Relaxed structures: P21/c BaO2H2(10-1) on P4mm BaTiO3(210)

1 cell of BaO2H2(10-1) on 2 of BaTiO3(210), with [010] along [001]; the film is strained by +3.7% and −4.2% in the plane and +0.5% along its normal. The learned potential PET-MAD placed the film on the substrate, for up to three pairs of terminations. DFT then relaxed up to 6 Å on each side of the interface, with the rest of the substrate held and the rest of the film rigid, and the same atoms of each slab alone.

The interface (46 Ba, 48 H, 114 O and 22 Ti atoms), relaxed in r2SCAN+rVV10:
230
Lattice="8.0758 0 0 0 8.891 0 0 0 53.76" pbc="T T F"
O 1.963 1.147 6.792
O 6.001 1.147 6.792
Ba 4.011 5.435 6.924
Ba 8.049 5.435 6.924
O 3.969 2.899 7.58
O 8.007 2.899 7.58
O 1.975 7.042 7.646
O 6.013 7.042 7.646
Ti 2.055 2.573 7.769
Ti 6.093 2.573 7.769
Ba 0.012 0.02 8.223
Ba 4.05 0.02 8.223
O 1.955 4.552 8.379
O 5.993 4.552 8.379
O 1.974 1.81 9.431
O 6.012 1.81 9.431
Ti 2.047 6.312 9.355
O 3.962 6.265 9.387
Ti 6.085 6.312 9.355
O 8 6.265 9.387
Ba 0.009 3.605 10.326
Ba 4.047 3.605 10.326
O 1.954 8.04 10.273
O 5.992 8.04 10.273
Ti 2.115 0.859 11.191
O 3.939 0.886 11.153
Ti 6.153 0.859 11.191
O 7.977 0.886 11.153
O 1.971 5.321 11.193
O 6.009 5.321 11.193
O 1.974 2.667 12.062
O 6.012 2.667 12.062
Ba 0.013 7.113 12.062
Ba 4.051 7.113 12.062
O 1.974 0 12.951
O 6.012 0 12.951
Ti 2.087 4.446 12.951
O 3.953 4.446 12.951
Ti 6.125 4.446 12.951
O 7.991 4.446 12.951
Ba 0.013 1.778 13.841
Ba 4.051 1.778 13.841
O 1.974 6.224 13.841
O 6.012 6.224 13.841
O 1.974 3.556 14.73
O 6.012 3.556 14.73
Ti 2.087 8.002 14.73
O 3.953 8.002 14.73
Ti 6.125 8.002 14.73
O 7.991 8.002 14.73
O 1.974 0.889 15.619
O 6.012 0.889 15.619
Ba 0.013 5.335 15.619
Ba 4.051 5.335 15.619
Ti 2.087 2.667 16.508
O 3.953 2.667 16.508
Ti 6.125 2.667 16.508
O 7.991 2.667 16.508
O 1.974 7.113 16.508
O 6.012 7.113 16.508
Ba 0.013 0 17.397
Ba 4.051 0 17.397
O 1.974 4.446 17.397
O 6.012 4.446 17.397
O 1.974 1.778 18.286
O 6.012 1.778 18.286
Ti 2.087 6.224 18.286
O 3.953 6.224 18.286
Ti 6.125 6.224 18.286
O 7.991 6.224 18.286
Ba 0.013 3.556 19.175
Ba 4.051 3.556 19.175
O 1.974 8.002 19.175
O 6.012 8.002 19.175
Ti 2.087 0.889 20.064
O 3.953 0.889 20.064
Ti 6.125 0.889 20.064
O 7.991 0.889 20.064
O 1.974 5.335 20.064
O 6.012 5.335 20.064
O 1.968 2.713 20.967
O 6.007 2.717 20.984
Ba 0.023 7.158 20.969
Ba 4.046 7.166 20.991
O 1.981 0.036 21.755
O 6.013 0.056 21.79
Ti 2.104 4.472 21.798
Ti 6.122 4.473 21.794
O 3.947 4.449 21.875
O 7.961 4.464 21.875
Ba 4.047 1.715 22.679
Ba 8.07 1.718 22.681
O 5.992 6.206 22.747
O 1.977 6.209 22.772
O 1.906 3.589 23.639
O 7.993 7.976 23.579
O 3.97 7.989 23.669
O 5.984 3.586 23.785
Ti 6.172 7.871 23.764
Ti 2.099 7.979 23.776
O 1.968 0.972 24.317
Ba 0.067 5.358 24.476
Ba 4.024 5.362 24.547
O 5.923 0.819 24.561
Ti 2.068 2.588 25.209
Ti 6.079 2.429 25.273
O 3.86 2.813 25.401
O 6.11 7.016 25.384
O 2.02 7.266 25.421
O 7.861 2.633 25.524
H 1.849 0.543 26.22
O 1.673 4.281 26.421
H 2.271 5.013 26.649
Ba 4.241 8.37 26.79
O 2.08 1.245 26.856
O 5.648 1.949 27.172
O 4.279 5.635 27.358
H 1.421 7.183 27.369
H 0.661 3.61 27.742
Ba 7.911 0.777 28.033
H 5.813 2.477 27.994
Ba 6.933 5.696 27.988
H 3.851 5.785 28.219
Ba 3.359 3.104 28.273
O 1.018 7.212 28.257
O 0.349 3.361 28.633
O 5.873 8.092 29.006
H 2.141 5.737 29.11
H 6.74 3.292 29.297
O 5.78 3.259 29.483
H 6.277 7.568 29.718
O 2.693 5.318 29.799
O 3.092 0.916 29.882
H 2.128 1.008 29.923
O 7.257 5.902 30.553
O 0.145 0.996 30.68
H 4.278 7.703 30.788
Ba 1.488 7.477 31.034
H 3.143 2.131 31.112
Ba 0.742 3.71 31.153
Ba 5.528 1.101 31.252
Ba 4.791 4.961 31.449
H 7.157 6.412 31.392
H 0.473 0.953 31.597
O 3.294 2.811 31.811
O 4.232 7.583 31.75
H 2.352 1.091 32.495
H 6.059 7.511 32.503
O 6.733 3.362 32.7
O 6.972 7.392 32.825
O 1.534 5.456 32.983
O 1.777 0.603 33.11
H 6.167 2.862 33.315
H 2.448 5.343 33.306
O 5.289 1.166 33.934
O 4.318 5.221 34.075
H 8.037 2.933 34.167
H 1.362 6.532 34.353
Ba 3.781 7.895 34.4
Ba 3.049 2.775 34.531
Ba 7.088 5.353 34.633
Ba 7.816 0.233 34.764
H 5.402 1.605 34.812
H 3.996 5.196 34.998
O 0.284 2.906 35.091
O 1.253 6.967 35.232
H 2.124 5.259 35.849
H 6.49 2.785 35.858
O 5.816 7.528 36.054
O 5.577 2.671 36.181
O 2.933 0.734 36.338
O 2.694 4.769 36.467
H 2.019 0.619 36.66
H 6.382 7.03 36.669
O 7.257 5.329 37.289
O 0.15 0.494 37.429
H 4.513 7.101 37.522
H 3.111 1.804 37.709
Ba 0.691 3.168 37.753
Ba 1.424 6.941 37.884
Ba 5.461 0.631 37.989
Ba 4.733 4.403 38.119
H 7.147 5.773 38.165
H 0.478 0.471 38.351
O 4.191 7.077 38.446
O 3.223 2.245 38.585
H 2.352 0.533 39.203
H 6.059 6.953 39.211
O 6.733 2.804 39.409
O 6.972 6.834 39.533
O 1.534 4.899 39.691
O 1.777 0.045 39.818
H 6.167 2.304 40.023
H 2.448 4.785 40.014
O 5.289 0.608 40.643
O 4.333 4.658 40.794
H 0.05 2.437 40.927
H 1.33 5.947 41.019
Ba 3.769 7.339 41.083
Ba 3.036 2.218 41.278
Ba 7.07 4.82 41.397
Ba 7.765 8.614 41.409
H 5.38 1.077 41.506
H 4.072 4.627 41.73
O 0.325 2.395 41.858
O 1.225 6.439 41.869
H 6.468 2.224 42.631
H 2.157 4.712 42.595
O 5.809 7.007 42.748
O 5.542 2.148 42.911
O 2.923 0.081 43.067
O 2.665 4.203 43.247
H 1.991 0.141 43.336
H 6.336 6.573 43.435
O 0.162 0.064 43.989
O 7.379 4.818 44.157
H 4.403 6.488 44.24
Ba 1.547 6.593 44.42
H 3.071 1.313 44.495
Ba 0.692 2.568 44.528
Ba 5.313 0.021 44.792
H 7.21 5.519 44.823
H 7.97 8.531 44.83
Ba 4.826 3.853 44.883
O 4.033 6.462 45.137
O 3.197 1.87 45.284
O 7.357 7.13 45.752
O 6.584 2.127 46.025
H 7.136 6.987 46.676
H 6.673 2.024 46.976

The strained slab of P21/c BaO2H2(10-1) alone (24 Ba, 48 H and 48 O atoms), relaxed in r2SCAN+rVV10:
120
Lattice="8.0758 0 0 0 8.891 0 0 0 34.56" pbc="T T F"
H 1.837 1.391 6.571
H 1.307 5.218 6.843
O 1.932 1.267 7.519
O 1.131 5.088 7.779
O 5.324 1.536 8.245
O 4.454 5.82 8.412
H 0.526 3.734 8.721
H 1.306 6.732 8.701
Ba 3.688 8.441 8.654
Ba 3.187 3.366 8.761
Ba 7.833 0.818 9.021
H 5.458 2.102 9.026
Ba 6.944 5.673 9.121
H 4.064 5.804 9.303
O 1.138 7.43 9.37
O 0.255 3.32 9.567
H 2.159 5.716 10.121
H 6.518 3.248 10.201
O 5.839 8.07 10.298
O 5.586 3.31 10.473
O 2.944 1.225 10.613
O 2.684 5.268 10.802
H 2.022 1.151 10.912
H 6.356 7.554 10.939
O 0.119 0.994 11.684
O 7.287 5.842 11.665
H 4.449 7.65 11.821
H 3.133 2.301 12.021
Ba 0.74 3.666 12.131
Ba 1.425 7.458 12.135
Ba 5.466 1.171 12.26
Ba 4.742 4.94 12.452
H 7.164 6.339 12.511
H 0.417 0.956 12.61
O 4.162 7.624 12.751
O 3.263 2.765 12.88
H 2.33 1.086 13.517
H 6.037 7.506 13.525
O 6.712 3.357 13.723
O 6.95 7.387 13.847
O 1.512 5.451 14.005
O 1.756 0.598 14.132
H 6.145 2.857 14.336
H 2.426 5.337 14.328
O 5.268 1.161 14.957
O 4.297 5.216 15.097
H 8.016 2.927 15.189
H 1.34 6.527 15.375
Ba 3.759 7.89 15.421
Ba 3.027 2.77 15.553
Ba 7.066 5.347 15.655
Ba 7.794 0.228 15.785
H 5.38 1.6 15.834
H 3.974 5.191 16.02
O 0.262 2.9 16.113
O 1.231 6.962 16.254
H 6.469 2.78 16.88
H 2.103 5.254 16.871
O 5.795 7.523 17.076
O 5.555 2.666 17.203
O 2.911 0.729 17.36
O 2.672 4.763 17.489
H 1.997 0.614 17.682
H 6.361 7.025 17.691
O 7.235 5.323 18.311
O 0.128 0.489 18.451
H 4.491 7.096 18.544
H 3.09 1.799 18.73
Ba 0.67 3.163 18.775
Ba 1.402 6.935 18.906
Ba 5.44 0.626 19.011
Ba 4.711 4.398 19.141
H 7.125 5.768 19.187
H 0.456 0.466 19.373
O 4.169 7.072 19.468
O 3.201 2.24 19.607
H 2.33 0.528 20.225
H 6.037 6.948 20.233
O 6.712 2.799 20.431
O 6.95 6.829 20.555
O 1.512 4.893 20.713
O 1.756 0.04 20.84
H 6.145 2.299 21.045
H 2.426 4.779 21.036
O 5.268 0.603 21.665
O 4.311 4.652 21.816
H 0.028 2.431 21.949
H 1.308 5.942 22.041
Ba 3.748 7.334 22.105
Ba 3.014 2.213 22.3
Ba 7.048 4.814 22.419
Ba 7.743 8.609 22.431
H 5.359 1.072 22.528
H 4.05 4.622 22.752
O 0.303 2.39 22.88
O 1.203 6.434 22.891
H 2.136 4.707 23.617
H 6.446 2.218 23.653
O 5.787 7.002 23.77
O 5.52 2.143 23.933
O 2.902 0.075 24.089
O 2.643 4.198 24.269
H 1.969 0.136 24.358
H 6.314 6.568 24.457
O 0.14 0.058 25.012
O 7.357 4.813 25.179
H 4.381 6.482 25.262
Ba 1.525 6.587 25.442
H 3.049 1.307 25.517
Ba 0.67 2.563 25.55
Ba 5.292 0.015 25.814
H 7.189 5.514 25.845
Ba 4.804 3.848 25.905
H 7.948 8.526 25.852
O 4.011 6.457 26.159
O 3.175 1.865 26.306
O 7.336 7.125 26.774
O 6.562 2.122 27.047
H 7.114 6.982 27.698
H 6.651 2.019 27.998

The interface (46 Ba, 48 H, 114 O and 22 Ti atoms), relaxed in r2SCAN+rVV10:
230
Lattice="8.0758 0 0 0 8.891 0 0 0 56" pbc="T T F"
O 3.878 2.6 7.617
O 7.916 2.6 7.617
Ti 2.057 2.871 8.049
Ti 6.095 2.871 8.049
O 1.995 7.292 8.06
O 6.033 7.292 8.06
Ba 4.03 8.812 8.697
Ba 8.068 8.812 8.697
O 1.975 4.438 8.795
O 6.013 4.438 8.795
O 1.952 1.781 9.45
O 5.99 1.781 9.45
Ti 2.083 6.333 9.505
Ti 6.121 6.333 9.505
O 3.945 6.262 9.73
O 7.983 6.262 9.73
Ba 0.004 3.646 10.637
Ba 4.042 3.646 10.637
O 1.95 8.058 10.608
O 5.988 8.058 10.608
O 3.93 0.906 11.401
O 7.968 0.906 11.401
Ti 2.094 0.82 11.538
Ti 6.132 0.82 11.538
O 1.968 5.273 11.551
O 6.005 5.273 11.551
O 1.96 2.625 12.324
O 5.998 2.625 12.324
Ba 0.011 7.054 12.319
Ba 4.049 7.054 12.319
O 1.974 0 13.252
O 6.012 0 13.252
Ti 2.087 4.446 13.252
O 3.953 4.446 13.252
Ti 6.125 4.446 13.252
O 7.991 4.446 13.252
Ba 0.013 1.778 14.141
Ba 4.051 1.778 14.141
O 1.974 6.224 14.141
O 6.012 6.224 14.141
O 1.974 3.556 15.03
O 6.012 3.556 15.03
Ti 2.087 8.002 15.03
O 3.953 8.002 15.03
Ti 6.125 8.002 15.03
O 7.991 8.002 15.03
O 1.974 0.889 15.919
O 6.012 0.889 15.919
Ba 0.013 5.335 15.919
Ba 4.051 5.335 15.919
Ti 2.087 2.667 16.808
O 3.953 2.667 16.808
Ti 6.125 2.667 16.808
O 7.991 2.667 16.808
O 1.974 7.113 16.808
O 6.012 7.113 16.808
Ba 0.013 0 17.697
Ba 4.051 0 17.697
O 1.974 4.446 17.697
O 6.012 4.446 17.697
O 1.974 1.778 18.586
O 6.012 1.778 18.586
Ti 2.087 6.224 18.586
O 3.953 6.224 18.586
Ti 6.125 6.224 18.586
O 7.991 6.224 18.586
Ba 0.013 3.556 19.475
Ba 4.051 3.556 19.475
O 1.974 8.002 19.475
O 6.012 8.002 19.475
Ti 2.087 0.889 20.364
O 3.953 0.889 20.364
Ti 6.125 0.889 20.364
O 7.991 0.889 20.364
O 1.974 5.335 20.364
O 6.012 5.335 20.364
O 1.972 2.675 21.251
O 6.013 2.713 21.281
Ba 0.021 7.134 21.264
Ba 4.037 7.136 21.252
O 1.969 0.002 22.088
O 6.008 0.063 22.128
Ti 6.134 4.462 22.085
Ti 2.105 4.456 22.156
O 3.962 4.454 22.18
O 7.967 4.465 22.17
Ba 0.034 1.747 23.003
Ba 4.032 1.765 23.014
O 1.97 6.188 23.03
O 5.991 6.24 23.023
O 1.958 3.562 23.913
Ti 2.087 8.007 23.949
O 3.989 8 23.901
O 7.964 7.978 23.921
O 6.023 3.674 24.006
Ti 6.072 7.867 23.969
O 1.977 0.829 24.736
Ba 0.088 5.337 24.89
Ba 3.961 5.324 24.892
O 6.006 0.883 25.026
O 3.943 2.592 25.62
O 8.012 2.567 25.646
Ti 6.159 2.708 25.557
O 1.985 7.193 25.623
Ti 2.088 2.727 25.721
O 5.965 7.091 25.672
Ba 0.026 8.818 26.418
Ba 3.992 0.05 26.475
O 1.956 4.281 26.586
O 5.99 3.676 27.115
H 2.626 6.833 27.327
O 2.006 1.502 27.428
H 1.49 1.986 28.121
O 3.118 6.929 28.173
Ba 5.525 5.792 28.467
O 7.888 7.182 28.551
H 3.662 3.451 28.664
Ba 1.316 4.919 29.01
H 4.291 8.113 29.186
Ba 6.124 2.245 29.42
H 7.542 7.517 29.4
O 4.705 0.018 29.545
O 0.576 2.328 29.486
O 3.86 3.809 29.546
Ba 1.776 8.689 29.778
H 1.246 2.355 30.2
H 3.046 2.44 30.544
O 7.055 4.884 30.465
H 6.444 8.559 30.508
O 7.316 8.688 30.922
H 6.704 4.252 31.114
O 2.059 6.336 31.222
O 2.574 1.974 31.267
H 3.021 6.489 31.309
O 5.899 2.552 31.983
H 0.836 4.38 32.228
O 4.843 6.603 32.163
Ba 4.407 0.344 32.482
Ba 3.678 4.158 32.506
H 1.933 7.575 32.492
Ba 7.48 6.61 32.627
Ba 0.283 1.575 32.825
H 6.007 3.044 32.832
H 4.493 6.567 33.075
O 1.806 8.33 33.109
O 0.85 4.196 33.177
H 7.09 4.146 33.91
H 2.721 6.617 33.903
O 6.415 8.887 34.108
O 6.176 4.027 34.232
O 3.539 2.091 34.39
O 3.295 6.128 34.517
H 2.625 1.977 34.713
H 6.981 8.388 34.722
O 7.859 6.691 35.342
O 0.754 1.856 35.482
H 5.111 8.458 35.575
H 3.711 3.167 35.76
Ba 1.292 4.529 35.807
Ba 2.024 8.3 35.938
Ba 6.061 1.987 36.041
Ba 5.333 5.758 36.171
H 7.747 7.131 36.22
H 1.077 1.83 36.405
O 4.789 8.431 36.499
O 3.82 3.601 36.64
H 2.948 1.893 37.256
H 6.658 8.31 37.265
O 7.332 4.163 37.461
O 7.572 8.197 37.589
O 2.14 6.259 37.745
O 2.379 1.403 37.874
H 6.766 3.664 38.076
H 3.054 6.145 38.067
O 5.892 1.963 38.696
O 4.923 6.019 38.837
H 0.56 3.736 38.929
H 1.961 7.329 39.116
Ba 4.381 8.694 39.16
Ba 3.649 3.575 39.292
Ba 7.687 6.156 39.397
Ba 0.34 1.038 39.526
H 6.002 2.407 39.572
H 4.595 5.996 39.759
O 0.882 3.712 39.853
O 1.85 7.77 39.992
H 7.09 3.588 40.618
H 2.721 6.059 40.611
O 6.415 8.329 40.816
O 6.176 3.469 40.94
O 3.539 1.533 41.099
O 3.295 5.57 41.225
H 2.625 1.419 41.421
H 6.981 7.83 41.43
O 7.859 6.133 42.05
O 0.74 1.292 42.201
H 5.023 7.962 42.335
H 3.743 2.581 42.426
Ba 1.303 3.973 42.49
Ba 2.037 7.744 42.685
Ba 6.079 1.454 42.804
Ba 5.383 5.249 42.817
H 7.768 6.603 42.913
H 1.001 1.262 43.137
O 3.848 3.073 43.277
O 4.748 7.921 43.266
H 2.915 1.346 44.002
H 6.681 7.749 44.038
O 7.34 3.642 44.156
O 7.607 7.674 44.319
O 2.149 5.606 44.474
O 2.408 0.838 44.655
H 3.082 5.667 44.743
H 6.812 3.208 44.842
O 4.911 5.589 45.397
O 5.769 1.452 45.564
H 0.67 3.122 45.647
Ba 3.526 3.227 45.827
H 2.002 6.838 45.902
Ba 4.381 8.093 45.935
H 5.938 2.154 46.23
H 5.179 5.166 46.237
Ba 7.835 5.546 46.199
Ba 0.247 0.487 46.291
O 1.04 3.097 46.544
O 1.876 7.396 46.692
O 5.791 3.765 47.16
O 6.564 7.653 47.432
H 6.012 3.622 48.084
H 6.475 7.55 48.383
